Relaxed structures from a DFT study of a free-standing 0.49 nm thick (110) film of ZrN (Fm-3m); 3 atomic layers

They can include metastable forms, forms that only their symmetry keeps from distorting, and reference structures, such as a clean host or a free molecule. Many lattices were held, and may come from another functional.

A film (3 N and 3 Zr atoms), relaxed in PBEsol:
6
Lattice="3.2402 0 0 0 4.5823 0 0 0 18.2" pbc="T T F"
N 0.006 2.216 7.529
Zr 0.006 0.061 7.584
N 1.626 0.003 9.064
Zr 1.625 2.294 9.063
Zr 0.004 4.525 10.544
N 0.004 2.378 10.6

A film (3 N and 3 Zr atoms), relaxed in PBEsol:
6
Lattice="3.2402 0 0 0 4.5823 0 0 0 18.2" pbc="T T F"
Zr 0 0 7.626
N 0 2.291 7.561
N 1.62 0 9.1
Zr 1.62 2.291 9.1
Zr 0 0 10.574
N 0 2.291 10.639

A film (3 N and 3 Zr atoms), relaxed in r2SCAN:
6
Lattice="3.2402 0 0 0 4.5823 0 0 0 18.2" pbc="T T F"
N 0.005 2.201 7.529
Zr 0.005 0.073 7.552
N 1.625 0.003 9.064
Zr 1.625 2.295 9.064
N 0.005 2.388 10.599
Zr 0.005 4.515 10.576

A film (3 N and 3 Zr atoms, net moment 1.1 μB), relaxed in r2SCAN:
6
Lattice="3.2402 0 0 0 4.5823 0 0 0 18.2" pbc="T T F"
Zr 0.005 0.078 7.508
N 0.005 2.191 7.552
N 1.625 0.003 9.064
Zr 1.625 2.295 9.064
N 0.005 2.399 10.576
Zr 0.005 4.511 10.619
